Relaxed crystal structures

MgSn(CO3)2 (R-3), relaxed in HSE06:
{"group": "R-3", "cell": {"a": 4.895, "c": 16.677}, "sites": [["Mg", "3a", 0, 0, 0], ["Sn", "3b", 0, 0, 0.5], ["C", "6c", 0, 0, 0.261], ["O", "18f", 0.0499, 0.4352, 0.4071]]}

MgZnSnO4 (P4122), relaxed in HSE06:
{"group": "P4_122", "cell": {"a": 6.101, "c": 8.623}, "sites": [["Mg", "4a", 0, 0.2325, 0], ["Sn", "4b", 0.5, 0.2341, 0], ["Zn", "4c", 0.2502, 0.2502, 0.375], ["O", "8d", 0.9866, 0.2532, 0.2414], ["O", "8d", 0.5237, 0.2549, 0.2397]]}

RbTlMgSnO4 (I-4), relaxed in HSE06:
{"group": "I-4", "cell": {"a": 5.887, "c": 8.42}, "sites": [["Mg", "2a", 0, 0, 0], ["Sn", "2c", 0, 0.5, 0.25], ["Rb", "2b", 0, 0, 0.5], ["Tl", "2d", 0, 0.5, 0.75], ["O", "8g", 0.1275, 0.251, 0.1253]]}

CsTlMgSnO4 (P21), relaxed in HSE06:
{"group": "P2_1", "cell": {"a": 6, "b": 8.426, "c": 6.236, "beta": 93.69}, "sites": [["Cs", "2a", 0.2232, 0, 0.306], ["Tl", "2a", 0.3019, 0.2512, 0.8283], ["Mg", "2a", 0.2955, 0.765, 0.7834], ["Sn", "2a", 0.206, 0.5151, 0.2736], ["O", "2a", 0.1068, 0.9564, 0.7883], ["O", "2a", 0.2376, 0.6075, 0.5585], ["O", "2a", 0.3101, 0.6744, 0.0739], ["O", "2a", 0.3889, 0.3286, 0.2248]]}

RbTlMgSnO4 (R3c), relaxed in HSE06:
{"group": "R3c", "cell": {"a": 5.74, "c": 30.947}, "sites": [["Rb", "6a", 0, 0, 0], ["Tl", "6a", 0, 0, 0.1185], ["Mg", "6a", 0, 0, 0.2568], ["Sn", "6a", 0, 0, 0.3818], ["O", "6a", 0, 0, 0.3197], ["O", "18b", 0.0059, 0.3574, 0.0711]]}

KTlMgSnO4 (R3c), relaxed in r2SCAN:
{"group": "R3c", "cell": {"a": 5.658, "c": 30.565}, "sites": [["K", "6a", 0, 0, 0.003], ["Tl", "6a", 0, 0, 0.121], ["Mg", "6a", 0, 0, 0.2548], ["Sn", "6a", 0, 0, 0.3809], ["O", "6a", 0, 0, 0.3178], ["O", "18b", 0.0038, 0.3437, 0.0693]]}

CsTlMgSnO4 (R3c), relaxed in r2SCAN:
{"group": "R3c", "cell": {"a": 5.789, "c": 31.377}, "sites": [["Cs", "6a", 0, 0, 0], ["Tl", "6a", 0, 0, 0.119], ["Mg", "6a", 0, 0, 0.2602], ["Sn", "6a", 0, 0, 0.3843], ["O", "6a", 0, 0, 0.3226], ["O", "18b", 0.0055, 0.3647, 0.0742]]}

CsTlMgSnO4 (R3), relaxed in r2SCAN:
{"group": "R3", "cell": {"a": 5.789, "c": 15.684}, "sites": [["Cs", "3a", 0, 0, 0], ["Tl", "3a", 0, 0, 0.238], ["Mg", "3a", 0, 0, 0.5204], ["Sn", "3a", 0, 0, 0.7687], ["O", "3a", 0, 0, 0.6452], ["O", "9b", 0.9945, 0.6353, 0.1485]]}

CsTlMgSnO4 (R3), relaxed in HSE06:
{"group": "R3", "cell": {"a": 5.811, "c": 15.701}, "sites": [["Cs", "3a", 0, 0, 0], ["Tl", "3a", 0, 0, 0.2362], ["Mg", "3a", 0, 0, 0.5205], ["Sn", "3a", 0, 0, 0.7686], ["O", "3a", 0, 0, 0.6456], ["O", "9b", 0.9936, 0.6315, 0.1482]]}

CsTlMgSnO4 (P4/nmm), relaxed in HSE06:
{"group": "P4/nmm", "origin": 1, "cell": {"a": 4.009, "c": 17.107}, "sites": [["Tl", "2c", 0, 0.5, 0.0667], ["O", "2c", 0, 0.5, 0.9395], ["Mg", "2c", 0, 0.5, 0.829], ["O", "4f", 0, 0, 0.2232], ["Sn", "2c", 0, 0.5, 0.2557], ["O", "2c", 0, 0.5, 0.3684], ["Cs", "2c", 0, 0.5, 0.5857]]}
